Relaxed structures from a DFT study of interstitial H in amorphous In-Ga oxide (In:Ga = 1:1)

They can include metastable forms and reference structures, such as a clean host or a free molecule. Learned potentials proposed many of the starting structures, and made any amorphous part.

A periodic cell (Ga36HIn36O108, charge +1), relaxed in r2SCAN:
181
Lattice="13.2056 0 0 0 13.2056 0 0 0 13.2056" pbc="T T T"
O 12.198 3.34 0.006
Ga 1.838 6.425 0.166
In 10.479 4.63 0.493
O 6.377 8.429 0.542
In 0.987 3.27 0.629
Ga 12.538 8.768 0.609
O 7.132 3.327 0.73
O 4.386 3.247 0.84
Ga 5.803 4.544 0.793
O 9.105 6.383 0.869
O 2.974 7.586 1.02
Ga 2.438 9.343 1.027
In 6.569 12.75 1.012
O 9.639 2.587 1.139
O 11.849 11.087 1.418
O 1.705 11.912 1.442
O 4.547 0.134 1.547
O 1.584 5.13 1.46
Ga 7.534 9.439 1.624
In 11.32 1.503 1.661
O 0.695 9.413 1.676
O 7.787 11.255 1.741
O 9.342 9.178 1.83
O 2.127 1.875 1.867
O 5.415 5.893 1.94
Ga 3.971 1.864 2.033
In 4.886 7.981 2.03
Ga 10.018 7.433 2.109
O 11.783 8.009 2.109
O 3.792 9.897 2.135
In 9.82 11.209 2.338
Ga 0.197 11.543 2.438
In 8.064 2.568 2.54
O 12.886 2.743 2.459
O 10.746 5.234 2.467
O 10.138 0.081 2.664
O 6.996 0.823 2.706
In 3.628 11.851 2.684
O 12.878 0.089 2.97
O 6.556 8.894 3.084
Ga 0.879 1.478 3.174
O 7.111 4.285 3.34
In 2.341 5.81 3.372
Ga 13.013 8.678 3.398
In 12.078 4.294 3.721
Ga 5.609 5.373 3.703
O 3.941 7.182 3.738
O 4.481 1.856 3.831
O 9.306 7.178 3.801
O 0.958 7.376 3.884
O 9.553 3.118 3.999
In 8.899 5.154 3.978
O 0.228 10.499 4.005
O 3.961 4.542 4.053
Ga 5.905 0.665 4.176
O 2.268 12.358 4.188
O 5.047 12.21 4.354
O 10.404 11.111 4.501
In 11.187 13.168 4.46
O 0.832 4.748 4.58
Ga 7.134 8.361 4.716
O 1.601 1.808 4.802
O 6.57 6.591 4.773
O 11.819 8.679 4.936
O 11.988 2.615 5.088
O 11.495 5.792 5.181
Ga 4.187 3.193 5.324
Ga 10.23 7.725 5.335
O 7.609 11.736 5.29
Ga 2.704 0.478 5.452
O 8.679 8.946 5.533
Ga 1.588 11.059 5.452
Ga 10.185 2.49 5.6
In 3.985 8.074 5.568
Ga 5.859 11.123 5.642
O 9.698 0.711 5.732
O 6.754 1.214 5.715
In 0.195 6.603 5.682
O 5.782 9.264 5.724
Ga 12.023 10.482 5.652
O 12.52 12.397 5.79
O 2.871 9.801 5.936
Ga 9.103 10.694 5.885
O 5.845 3.828 5.971
O 8.805 5.275 6.023
In 0.68 3.25 6.086
Ga 8.077 0.103 6.435
O 3.864 1.55 6.367
O 2.28 6.899 6.359
In 6.839 5.674 6.67
O 0.377 10.331 6.733
O 2.962 3.889 6.757
O 2.144 12.469 6.767
O 4.834 6.587 7.005
Ga 6.635 2.583 7.129
In 10.67 5.191 7.097
O 10.438 7.332 7.103
O 10.698 10.356 7.079
O 10.117 3.126 7.284
Ga 3.25 5.652 7.367
O 5.489 11.676 7.387
O 12.918 4.726 7.524
O 0.031 7.674 7.501
O 8.62 11.762 7.535
O 0.418 1.863 7.584
In 1.72 8.94 7.609
In 13.089 13.086 7.652
O 7.863 1.316 8
O 7.344 7.22 8.029
Ga 3.472 2.322 8.089
O 7.338 4.197 8.22
In 3.583 12.019 8.244
H 8.305 4.303 8.272
O 11.059 0.029 8.428
O 5.276 2.668 8.427
In 11.441 8.62 8.392
O 3.546 8.752 8.613
Ga 10.268 11.585 8.594
In 5.479 7.964 8.667
In 9.831 1.734 8.841
In 7.007 11.298 8.905
O 9.807 5.528 8.974
In 0.502 6.183 8.98
O 2.552 5.748 9.051
O 3.584 0.683 9.17
In 13.116 3.172 9.172
Ga 8.708 7.033 9.221
O 0.922 12.391 9.315
O 2.225 2.896 9.359
O 9.673 8.526 9.565
O 11.548 10.525 9.635
O 1.126 9.517 9.685
O 6.386 9.54 9.744
O 11.06 3.264 9.841
In 5.979 1.452 9.921
O 5.269 6.304 9.893
O 12.332 7.389 9.895
Ga 0.086 10.965 10.127
O 3.816 11.191 10.107
O 8.939 11.452 10.074
In 6.448 4.68 10.287
O 6.365 12.699 10.256
In 1.809 0.976 10.418
O 13.069 1.55 10.5
O 0.53 4.722 10.483
Ga 2.439 4.423 10.561
Ga 10.13 4.816 10.618
In 2.991 9.36 10.601
O 7.275 2.861 10.688
O 8.152 6.041 10.788
O 9.678 1.068 10.902
O 4.36 4.018 10.963
In 9.876 9.736 11.234
In 4.551 12.506 11.535
Ga 8.938 12.688 11.498
Ga 4.482 6.455 11.55
Ga 12.121 7.184 11.646
O 4.469 8.314 11.625
In 11.467 2.108 11.665
O 5.002 1.32 11.824
O 10.998 5.819 11.929
O 2.747 5.913 11.865
In 6.16 9.584 11.863
O 9.656 3.69 11.994
O 13.19 11.421 11.98
O 2.552 13.087 12.016
O 2.154 2.914 12.108
O 8.163 8.963 12.076
Ga 3.997 2.765 12.268
O 11.445 8.815 12.354
In 8.203 2.33 12.47
O 5.967 5.677 12.489
O 10.046 11.506 12.455
In 7.768 6.975 12.645
O 2.409 10.105 12.557
O 7.864 0.296 12.767
Ga 1.639 11.765 12.808
O 0.294 7.338 12.905
O 5.634 11.34 12.852
Ga 11.72 11.975 12.972
O 11.856 0.564 13.116

A periodic cell (Ga36HIn36O108, charge +1), relaxed in HSE06:
181
Lattice="13.2056 0 0 0 13.2056 0 0 0 13.2056" pbc="T T T"
O 12.208 3.343 0.004
Ga 1.855 6.424 0.176
In 10.497 4.634 0.488
O 6.378 8.448 0.547
In 0.988 3.291 0.645
Ga 12.551 8.722 0.602
O 7.153 3.375 0.733
O 4.413 3.235 0.839
Ga 5.796 4.559 0.797
O 9.138 6.407 0.853
O 2.996 7.611 0.979
Ga 2.441 9.358 1.011
In 6.577 12.767 0.987
O 9.636 2.585 1.142
O 11.841 11.104 1.43
O 1.7 11.895 1.434
O 1.607 5.141 1.481
O 4.558 0.13 1.563
Ga 7.516 9.462 1.64
In 11.31 1.504 1.658
O 0.695 9.389 1.663
O 7.787 11.274 1.728
O 2.132 1.889 1.877
O 9.32 9.195 1.858
Ga 3.976 1.862 2.034
O 5.414 5.894 1.964
In 4.877 7.981 2.035
Ga 10.004 7.458 2.113
O 11.771 8.012 2.105
O 3.803 9.913 2.103
In 9.816 11.214 2.348
O 12.879 2.729 2.447
Ga 0.197 11.537 2.439
In 8.064 2.595 2.537
O 10.755 5.189 2.465
O 10.163 0.071 2.662
O 7 0.851 2.679
In 3.639 11.847 2.684
O 12.892 0.078 2.983
O 6.551 8.88 3.085
Ga 0.875 1.477 3.167
O 7.152 4.315 3.349
In 2.342 5.806 3.409
Ga 13.005 8.667 3.401
In 12.095 4.285 3.718
Ga 5.641 5.361 3.716
O 3.886 7.228 3.725
O 4.509 1.883 3.82
O 9.334 7.154 3.808
O 0.906 7.332 3.889
O 9.536 3.106 4.016
In 8.944 5.139 4.008
O 0.236 10.483 3.995
O 3.984 4.572 4.094
Ga 5.916 0.673 4.157
O 2.297 12.329 4.199
O 5.079 12.21 4.323
O 10.4 11.107 4.496
In 11.197 13.147 4.452
O 0.838 4.718 4.585
Ga 7.108 8.364 4.727
O 1.577 1.783 4.806
O 6.535 6.603 4.805
O 11.799 8.688 4.925
O 11.997 2.599 5.061
O 11.504 5.741 5.2
Ga 4.207 3.192 5.336
Ga 10.219 7.745 5.342
O 7.629 11.73 5.288
Ga 2.68 0.464 5.461
O 8.668 8.942 5.523
Ga 1.599 11.032 5.452
Ga 10.207 2.475 5.593
In 3.981 8.053 5.576
Ga 5.875 11.131 5.62
O 9.72 0.701 5.714
O 6.755 1.192 5.712
In 0.191 6.568 5.698
O 5.762 9.277 5.702
Ga 12.023 10.471 5.657
O 12.506 12.382 5.795
O 2.855 9.759 5.947
Ga 9.106 10.687 5.883
O 5.869 3.816 5.986
O 8.788 5.278 6.042
In 0.653 3.227 6.082
O 3.846 1.544 6.348
O 2.279 6.859 6.341
Ga 8.099 0.106 6.422
In 6.832 5.676 6.692
O 0.377 10.314 6.718
O 2.992 3.876 6.775
O 2.156 12.439 6.766
O 4.828 6.595 7.023
Ga 6.648 2.566 7.134
In 10.649 5.189 7.108
O 10.458 7.322 7.095
O 10.688 10.344 7.076
O 10.169 3.12 7.27
Ga 3.251 5.643 7.371
O 5.507 11.663 7.365
O 12.93 4.717 7.527
O 0.041 7.664 7.497
O 8.613 11.758 7.534
O 0.404 1.858 7.587
In 1.711 8.94 7.617
In 13.058 13.091 7.64
O 7.92 1.344 7.962
Ga 3.468 2.321 8.082
O 7.328 7.22 8.057
In 3.632 12.038 8.207
O 7.302 4.216 8.263
H 8.26 4.345 8.345
O 11.044 0.016 8.417
O 5.283 2.599 8.413
In 11.435 8.598 8.4
O 3.527 8.728 8.624
Ga 10.254 11.575 8.591
In 5.465 7.966 8.692
In 9.862 1.737 8.826
In 7.005 11.314 8.903
O 9.77 5.51 8.989
O 2.549 5.738 9.049
In 0.515 6.172 8.967
O 3.526 0.674 9.131
In 13.147 3.175 9.18
Ga 8.683 7.025 9.259
O 0.842 12.398 9.306
O 2.231 2.887 9.373
O 9.684 8.499 9.586
O 11.528 10.506 9.627
O 1.12 9.53 9.683
O 6.365 9.568 9.739
O 11.087 3.257 9.835
O 5.257 6.32 9.92
O 12.35 7.376 9.884
In 5.971 1.496 9.973
Ga 0.06 10.958 10.126
O 3.776 11.211 10.07
O 8.928 11.466 10.077
O 6.293 12.729 10.184
In 6.439 4.712 10.332
In 1.788 0.926 10.364
O 13.089 1.574 10.517
O 0.538 4.729 10.47
Ga 2.445 4.421 10.571
Ga 10.181 4.792 10.609
In 2.985 9.387 10.586
O 7.253 2.891 10.74
O 8.114 6.071 10.817
O 9.706 1.08 10.885
O 4.37 4 10.956
In 9.874 9.731 11.235
In 4.532 12.503 11.498
Ga 8.977 12.708 11.495
Ga 4.475 6.502 11.569
Ga 12.131 7.177 11.631
O 4.47 8.356 11.609
In 11.486 2.109 11.667
O 4.957 1.31 11.822
O 11.016 5.808 11.918
O 2.761 5.918 11.873
In 6.167 9.598 11.86
O 9.679 3.69 11.994
O 13.181 11.433 11.975
O 2.535 13.082 11.983
O 2.155 2.979 12.143
O 8.157 8.969 12.065
Ga 3.983 2.774 12.273
O 11.46 8.805 12.345
O 10.062 11.504 12.431
In 8.219 2.355 12.492
O 5.948 5.713 12.514
O 2.398 10.115 12.542
O 7.863 0.317 12.732
In 7.768 6.996 12.668
O 5.652 11.372 12.805
Ga 1.631 11.77 12.8
O 0.293 7.303 12.905
Ga 11.723 11.974 12.983
O 11.825 0.565 13.119

A periodic cell (Ga36HIn36O108, charge +1), relaxed in r2SCAN:
181
Lattice="13.2056 0 0 0 13.2056 0 0 0 13.2056" pbc="T T T"
O 12.21 3.34 0.055
Ga 1.825 6.423 0.173
In 10.481 4.625 0.526
O 6.382 8.419 0.557
Ga 12.522 8.783 0.619
In 0.99 3.262 0.654
O 7.125 3.339 0.731
Ga 5.783 4.543 0.803
O 4.376 3.234 0.861
O 9.093 6.357 0.916
O 2.957 7.579 1.042
Ga 2.431 9.338 1.039
In 6.56 12.739 1.019
O 9.633 2.605 1.199
O 11.85 11.079 1.41
O 1.582 5.127 1.473
O 1.708 11.912 1.465
O 4.537 0.118 1.56
Ga 7.525 9.421 1.647
In 11.316 1.511 1.674
O 0.687 9.42 1.686
O 9.337 9.169 1.819
O 7.771 11.24 1.755
O 2.115 1.866 1.891
Ga 3.961 1.847 2.047
O 5.378 5.883 1.953
In 4.886 7.974 2.035
Ga 10.01 7.429 2.125
O 11.772 8.023 2.127
O 3.788 9.886 2.149
In 9.813 11.195 2.313
Ga 0.191 11.529 2.442
O 12.871 2.74 2.513
O 10.752 5.248 2.508
In 8.038 2.573 2.554
O 10.135 0.058 2.658
O 6.979 0.822 2.709
In 3.626 11.837 2.707
O 12.87 0.076 2.983
O 6.562 8.871 3.112
Ga 0.865 1.47 3.198
O 7.082 4.288 3.353
In 2.341 5.817 3.372
Ga 13 8.676 3.412
Ga 5.579 5.378 3.712
In 12.083 4.331 3.753
O 3.95 7.172 3.756
O 9.292 7.185 3.813
O 4.461 1.837 3.85
O 0.97 7.392 3.887
O 9.499 3.13 4.039
In 8.861 5.162 3.997
O 0.208 10.492 4.02
O 3.941 4.533 4.072
Ga 5.898 0.653 4.184
O 2.263 12.357 4.207
O 5.051 12.193 4.364
O 10.406 11.067 4.499
In 11.171 13.106 4.452
O 0.822 4.784 4.612
Ga 7.157 8.341 4.742
O 1.576 1.806 4.831
O 6.564 6.575 4.78
O 11.828 8.643 4.987
O 11.971 2.731 5.158
Ga 4.184 3.185 5.337
O 11.482 5.882 5.252
O 7.622 11.707 5.3
Ga 10.249 7.638 5.368
Ga 2.694 0.482 5.467
Ga 1.588 11.065 5.476
Ga 10.172 2.464 5.599
In 4.005 8.075 5.581
O 8.698 8.903 5.59
O 9.702 0.684 5.716
O 6.755 1.194 5.718
In 0.219 6.648 5.697
O 5.797 9.254 5.741
Ga 12.029 10.469 5.657
Ga 5.865 11.112 5.656
O 12.527 12.394 5.799
O 2.884 9.807 5.942
Ga 9.114 10.662 5.902
O 5.849 3.803 5.975
O 8.85 5.422 6.046
In 0.698 3.274 6.117
Ga 8.081 0.082 6.438
O 3.85 1.555 6.389
O 2.29 6.919 6.382
In 6.818 5.647 6.666
O 0.38 10.311 6.745
O 2.955 3.899 6.771
O 2.143 12.472 6.785
O 4.837 6.579 7.028
Ga 6.64 2.561 7.142
In 10.721 5.11 7.13
O 10.723 10.375 7.093
O 10.41 7.388 7.215
O 10.017 3.115 7.269
Ga 3.25 5.66 7.391
O 5.489 11.681 7.395
O 0.053 7.683 7.535
O 8.621 11.743 7.546
O 0.382 1.892 7.606
O 12.909 4.745 7.554
In 1.759 8.946 7.62
In 13.056 13.118 7.665
O 7.348 7.268 7.93
O 7.851 1.286 8
Ga 3.471 2.336 8.111
O 7.341 4.198 8.211
H 8.303 4.341 8.279
In 3.589 12.051 8.26
O 11.032 0.053 8.421
O 5.278 2.676 8.434
In 11.595 8.74 8.433
Ga 9.022 7.228 8.589
O 3.56 8.723 8.64
Ga 10.261 11.602 8.613
In 5.511 7.959 8.692
In 9.793 1.753 8.874
O 9.774 5.556 8.943
In 7.006 11.303 8.918
In 0.501 6.187 9.024
O 2.55 5.748 9.073
O 3.599 0.705 9.204
In 13.061 3.186 9.205
O 0.929 12.452 9.321
O 2.21 2.902 9.366
O 9.732 8.63 9.484
O 11.588 10.597 9.649
O 1.129 9.559 9.677
O 10.995 3.302 9.82
O 6.369 9.553 9.757
In 5.942 1.439 9.934
O 5.317 6.302 9.913
O 12.348 7.414 9.932
Ga 0.12 11.027 10.148
O 3.787 11.201 10.113
O 8.935 11.447 10.093
In 6.479 4.657 10.303
O 6.346 12.689 10.269
In 1.797 1.01 10.45
O 13.047 1.577 10.538
O 0.524 4.719 10.51
Ga 2.433 4.412 10.58
In 2.991 9.362 10.612
O 7.289 2.808 10.671
Ga 9.925 4.893 10.671
O 9.675 1.044 10.91
O 4.362 4.006 10.973
O 8.204 5.735 10.964
In 9.852 9.715 11.239
Ga 4.476 6.445 11.55
Ga 8.936 12.682 11.52
O 4.457 8.305 11.635
In 4.546 12.491 11.552
In 11.431 2.158 11.676
Ga 12.093 7.164 11.674
O 5.005 1.307 11.857
O 2.737 5.908 11.873
In 6.166 9.55 11.879
O 9.733 3.603 12.032
O 10.953 5.819 11.954
O 8.157 8.878 12.037
O 13.198 11.446 11.999
O 2.551 13.092 12.029
O 2.156 2.902 12.121
Ga 4.001 2.758 12.285
O 11.428 8.812 12.363
In 8.194 2.329 12.477
O 5.921 5.692 12.524
O 10.034 11.483 12.475
In 7.789 6.901 12.632
O 2.406 10.108 12.571
O 7.869 0.293 12.794
Ga 1.645 11.773 12.832
O 0.273 7.332 12.93
O 5.639 11.32 12.856
Ga 11.708 11.989 12.971
O 11.818 0.577 13.118

A periodic cell (Ga36HIn36O108, charge +1), relaxed in HSE06:
181
Lattice="13.2056 0 0 0 13.2056 0 0 0 13.2056" pbc="T T T"
O 12.248 3.294 0.005
Ga 1.835 6.446 0.186
In 10.564 4.608 0.486
O 6.399 8.415 0.571
Ga 12.529 8.817 0.63
In 0.99 3.289 0.669
O 7.177 3.391 0.728
Ga 5.794 4.548 0.822
O 4.421 3.215 0.862
O 9.101 6.274 0.94
O 2.98 7.611 1.026
Ga 2.456 9.367 1.025
In 6.628 12.718 1.033
O 9.685 2.637 1.253
O 11.88 11.052 1.381
O 1.731 11.918 1.45
O 1.622 5.141 1.48
O 4.591 0.113 1.588
In 11.332 1.47 1.643
O 0.726 9.439 1.679
Ga 7.562 9.357 1.69
O 7.816 11.184 1.742
O 2.128 1.886 1.895
O 5.358 5.896 1.948
O 9.351 9.06 1.893
Ga 3.975 1.84 2.048
In 4.881 7.979 2.03
O 3.807 9.893 2.15
O 11.173 5.464 2.249
Ga 10.125 7.263 2.151
O 11.779 8.149 2.16
In 9.855 11.094 2.316
Ga 0.218 11.518 2.426
In 8.048 2.65 2.544
O 12.851 2.735 2.485
O 10.192 13.179 2.603
O 7.033 0.86 2.694
In 3.654 11.841 2.707
O 12.894 0.06 2.973
O 6.56 8.807 3.126
Ga 0.852 1.486 3.175
O 6.917 4.24 3.368
In 2.296 5.795 3.404
Ga 13.034 8.688 3.425
In 12.007 4.371 3.715
Ga 5.453 5.432 3.721
O 4.485 1.845 3.842
O 9.384 7.018 3.833
O 3.996 7.113 3.788
O 0.989 7.397 3.918
O 9.483 3.349 4.031
O 0.219 10.497 4.017
Ga 5.92 0.662 4.149
O 3.876 4.518 4.106
In 8.502 5.216 4.234
O 2.301 12.334 4.213
O 5.106 12.183 4.321
In 11.168 13.073 4.418
O 10.417 11.039 4.496
O 0.769 4.786 4.614
O 1.534 1.791 4.824
O 6.61 6.515 4.809
Ga 7.112 8.332 4.782
O 11.852 8.628 5.006
O 11.945 2.739 5.068
O 11.468 5.861 5.296
O 7.647 11.678 5.294
Ga 4.191 3.171 5.351
Ga 10.286 7.612 5.36
Ga 2.657 0.481 5.467
Ga 10.16 2.51 5.529
O 8.706 8.869 5.53
Ga 1.594 11.055 5.477
O 9.669 0.737 5.577
In 3.962 8.067 5.598
Ga 5.883 11.117 5.637
O 6.739 1.162 5.717
In 0.2 6.642 5.71
O 5.761 9.254 5.725
Ga 12.027 10.461 5.667
O 12.49 12.392 5.802
O 2.854 9.772 5.949
Ga 9.118 10.626 5.891
O 5.851 3.794 6.017
In 0.623 3.265 6.075
O 8.751 5.405 6.231
Ga 8.11 0.086 6.402
O 3.816 1.555 6.37
O 2.269 6.898 6.385
O 0.378 10.315 6.739
O 2.972 3.895 6.796
In 6.715 5.648 6.798
O 2.155 12.453 6.778
O 4.8 6.599 7.049
O 10.701 10.356 7.086
Ga 6.636 2.526 7.151
O 10.083 3.1 7.223
In 10.702 5.103 7.166
O 10.396 7.388 7.215
Ga 3.219 5.654 7.405
O 5.499 11.659 7.376
O 0.049 7.686 7.542
O 8.614 11.751 7.534
O 0.347 1.908 7.578
O 12.899 4.749 7.561
In 1.737 8.959 7.64
In 13.018 13.139 7.65
O 7.915 1.317 7.939
O 7.308 7.315 7.963
Ga 3.447 2.348 8.098
In 3.629 12.079 8.23
O 7.282 4.205 8.307
O 11.003 0.044 8.376
O 5.269 2.603 8.417
H 8.232 4.404 8.355
In 11.581 8.722 8.444
Ga 9.004 7.234 8.565
O 3.545 8.726 8.645
Ga 10.245 11.593 8.602
In 9.822 1.764 8.838
In 5.489 7.992 8.757
In 7.004 11.332 8.919
O 9.744 5.565 8.96
In 0.494 6.188 9.027
O 2.534 5.755 9.085
O 3.535 0.71 9.161
In 13.078 3.199 9.196
O 0.861 12.463 9.295
O 2.201 2.904 9.378
O 9.73 8.616 9.484
O 11.578 10.589 9.624
O 1.14 9.579 9.679
O 11.001 3.303 9.793
O 6.352 9.603 9.781
O 5.322 6.315 9.939
O 12.378 7.436 9.945
In 5.899 1.485 9.989
Ga 0.104 11.026 10.13
O 3.759 11.235 10.084
O 8.923 11.452 10.086
O 6.284 12.729 10.21
In 1.781 0.977 10.402
In 6.474 4.677 10.39
O 13.055 1.583 10.503
O 0.52 4.726 10.5
Ga 2.422 4.415 10.599
In 3.001 9.4 10.603
O 7.248 2.814 10.74
Ga 9.929 4.889 10.678
O 9.695 1.043 10.869
O 4.363 3.998 10.971
O 8.213 5.699 11.026
In 9.84 9.693 11.236
In 4.543 12.481 11.543
Ga 8.975 12.693 11.509
In 11.448 2.14 11.641
Ga 4.474 6.477 11.569
O 4.47 8.337 11.614
Ga 12.107 7.177 11.685
O 4.944 1.298 11.857
O 10.976 5.817 11.928
O 2.746 5.924 11.886
In 6.193 9.547 11.907
O 9.773 3.572 12.027
O 8.161 8.835 12.027
O 0.001 11.444 11.982
O 2.54 13.094 11.993
O 2.154 2.964 12.15
Ga 3.983 2.772 12.295
O 11.435 8.819 12.365
O 10.048 11.463 12.437
In 8.219 2.34 12.493
O 5.915 5.704 12.54
O 2.438 10.137 12.562
In 7.821 6.878 12.679
O 7.896 0.303 12.781
O 5.685 11.347 12.828
Ga 1.648 11.785 12.818
O 0.278 7.349 12.948
Ga 11.713 11.966 12.953
O 11.783 0.552 13.082

A periodic cell (Ga36HIn36O108, charge +1), relaxed in r2SCAN:
181
Lattice="13.2056 0 0 0 13.2056 0 0 0 13.2056" pbc="T T T"
Ga 1.821 6.469 0.174
In 10.483 4.646 0.474
O 6.374 8.408 0.581
Ga 12.535 8.841 0.626
In 1.131 3.273 0.651
O 7.281 3.435 0.731
O 4.493 3.194 0.81
Ga 5.86 4.557 0.857
O 9.056 6.282 0.915
Ga 2.443 9.391 1.032
O 2.932 7.623 1.071
In 6.635 12.715 1.099
O 9.802 2.662 1.233
O 11.821 11.141 1.377
O 4.583 0.117 1.537
O 1.633 5.146 1.453
O 1.695 11.984 1.453
In 11.299 1.348 1.747
Ga 7.54 9.353 1.692
O 0.705 9.507 1.673
O 7.796 11.177 1.815
O 2.168 1.871 1.885
O 9.338 9.063 1.855
Ga 4.019 1.852 2.03
O 5.33 5.892 1.961
In 4.856 7.979 2.042
Ga 10.126 7.295 2.106
O 11.212 5.504 2.167
O 11.77 8.19 2.154
O 3.788 9.917 2.164
O 12.87 2.755 2.259
In 9.835 11.093 2.372
Ga 0.185 11.543 2.419
In 8.101 2.624 2.532
O 7.015 0.88 2.735
In 3.628 11.876 2.709
O 10.077 13.2 2.713
O 12.84 0.108 2.964
Ga 0.834 1.522 3.132
O 6.515 8.844 3.135
O 6.891 4.222 3.308
In 2.281 5.816 3.386
Ga 13.019 8.708 3.435
In 11.982 4.341 3.646
O 4.465 1.847 3.834
Ga 5.425 5.413 3.752
O 9.385 7.049 3.784
O 3.993 7.114 3.809
O 0.977 7.415 3.922
O 9.538 3.386 3.962
O 3.825 4.495 4.047
O 0.19 10.525 4.011
In 8.475 5.249 4.136
Ga 5.911 0.707 4.209
O 2.242 12.345 4.196
O 5.046 12.238 4.373
O 0.753 4.751 4.544
O 10.387 11.074 4.532
In 11.143 13.137 4.511
O 1.549 1.815 4.769
O 6.611 6.524 4.801
Ga 7.063 8.354 4.786
O 11.954 2.561 4.897
O 11.828 8.65 4.972
O 11.471 5.766 5.206
Ga 4.13 3.175 5.335
Ga 10.233 7.675 5.323
O 7.578 11.73 5.296
Ga 2.633 0.476 5.449
Ga 10.168 2.552 5.496
O 8.666 8.92 5.477
Ga 1.541 11.055 5.464
O 9.609 0.794 5.643
In 3.927 8.08 5.617
In 0.151 6.602 5.7
Ga 11.982 10.454 5.692
Ga 5.83 11.146 5.676
O 6.732 1.267 5.752
O 5.739 9.273 5.781
O 12.487 12.377 5.819
Ga 9.06 10.67 5.9
In 0.618 3.26 6.04
O 5.76 3.855 5.95
O 2.828 9.804 5.954
O 8.743 5.32 6.123
Ga 8.038 0.13 6.437
O 3.791 1.541 6.358
O 2.243 6.889 6.386
O 2.918 3.884 6.779
In 6.787 5.657 6.821
O 0.343 10.31 6.75
O 2.094 12.458 6.772
O 4.794 6.606 7.046
In 10.599 5.183 7.121
O 10.417 7.353 7.098
O 10.647 10.338 7.097
Ga 6.622 2.704 7.182
O 10.241 3.098 7.202
Ga 3.207 5.637 7.394
O 5.469 11.694 7.435
O 0.378 1.865 7.531
O 12.926 4.714 7.534
O 0.009 7.657 7.533
O 8.6 11.799 7.517
In 1.688 8.936 7.65
In 13.068 13.086 7.675
O 7.817 1.313 8.036
Ga 3.429 2.283 8.097
O 7.356 7.269 8.081
O 7.272 4.189 8.214
In 3.519 11.988 8.27
O 11.029 0.042 8.401
O 5.228 2.569 8.446
In 11.428 8.6 8.424
O 3.559 8.827 8.604
Ga 10.266 11.583 8.591
In 5.475 7.996 8.697
In 9.777 1.769 8.774
In 7.013 11.278 8.916
O 10.09 5.702 9.049
In 0.441 6.162 9.021
In 13.074 3.15 9.131
O 2.501 5.746 9.083
O 3.518 0.651 9.161
Ga 8.758 7.003 9.215
O 0.932 12.402 9.326
O 2.187 2.897 9.366
O 9.694 8.506 9.613
O 11.575 10.532 9.614
O 1.193 9.586 9.704
O 11.006 3.24 9.802
O 6.362 9.558 9.791
In 6.114 1.386 9.855
O 5.315 6.347 9.928
O 12.457 7.513 9.978
O 8.96 11.357 10.018
In 6.451 4.642 10.101
Ga 0.085 10.978 10.139
O 3.947 11.225 10.147
In 1.803 0.99 10.441
O 6.708 12.704 10.418
O 13.044 1.539 10.479
O 0.471 4.677 10.534
Ga 2.42 4.418 10.573
Ga 10.044 4.81 10.625
In 3.045 9.402 10.623
O 7.251 2.865 10.721
O 9.563 1.025 10.83
O 8.235 5.897 10.771
O 4.363 4.098 10.951
In 9.839 9.744 11.255
Ga 8.687 12.678 11.385
In 11.37 2.014 11.578
Ga 4.494 6.392 11.569
In 4.571 12.523 11.632
O 5.029 1.324 11.718
Ga 12.074 7.224 11.684
O 4.448 8.282 11.668
O 10.975 5.823 11.922
O 2.722 5.916 11.885
In 6.155 9.538 11.915
O 9.768 3.577 12.013
H 12.796 4.141 12.007
O 8.146 8.86 12.046
O 13.153 11.469 11.988
O 2.555 13.101 12.036
O 2.227 2.903 12.097
Ga 4.084 2.791 12.217
O 11.406 8.848 12.395
O 9.948 11.56 12.398
In 8.187 2.326 12.451
O 5.98 5.678 12.537
In 7.778 6.892 12.633
O 2.421 10.161 12.567
O 12.498 3.595 12.787
Ga 1.604 11.802 12.825
O 7.908 0.326 12.882
O 5.698 11.339 12.878
Ga 11.623 12.011 12.916
O 0.258 7.368 12.952
O 11.817 0.62 13.101
